Relaxed structures from a DFT study of the gas-phase oxidative addition Ir(C2H4)Cp + H2O → IrH(C2H4)Cp(OH)

They can include metastable forms and fragments. Learned potentials proposed many of the starting structures.

A free molecule (7 C, 11 H, 1 Ir and 1 O atoms, singlet), relaxed in ωB97X-D3(BJ):
20
pbc="F F F"
Ir -0.037 0.131 0.41
C 0.21 -1.735 1.427
H 0.336 -1.565 2.499
H -0.561 -2.463 1.157
C 1.314 -1.509 0.574
H 2.251 -1.136 0.997
H 1.39 -2.056 -0.371
C -1.084 1.737 -0.645
H -1.512 2.615 -0.164
C -1.747 0.473 -0.879
H -2.765 0.216 -0.59
C -0.834 -0.375 -1.574
H -1.036 -1.392 -1.908
C 0.373 0.38 -1.827
H 1.261 0.017 -2.344
C 0.213 1.661 -1.254
H 0.978 2.436 -1.208
H -0.958 0.213 1.686
O 1.338 0.917 1.676
H 0.871 1.436 2.336

The reactants' complex (7 C, 11 H, 1 Ir and 1 O atoms, singlet), relaxed in ωB97X-D3(BJ):
20
pbc="F F F"
Ir -0.037 -0.189 -0.061
C -0.466 0.474 -1.977
H -0.375 -0.255 -2.8
H -0.029 1.441 -2.256
C -1.677 0.444 -1.16
H -2.449 -0.306 -1.4
H -2.13 1.389 -0.837
C 0.562 -0.579 2.075
H 0.245 -1.431 2.676
C 1.76 -0.526 1.259
H 2.486 -1.331 1.148
C 1.83 0.747 0.65
H 2.62 1.108 -0.007
C 0.631 1.477 1.025
H 0.409 2.513 0.767
C -0.105 0.663 1.977
H -1.021 0.948 2.493
O -0.531 -2.195 -0.868
H -1.497 -2.215 -0.918
H -0.227 -2.176 -1.786
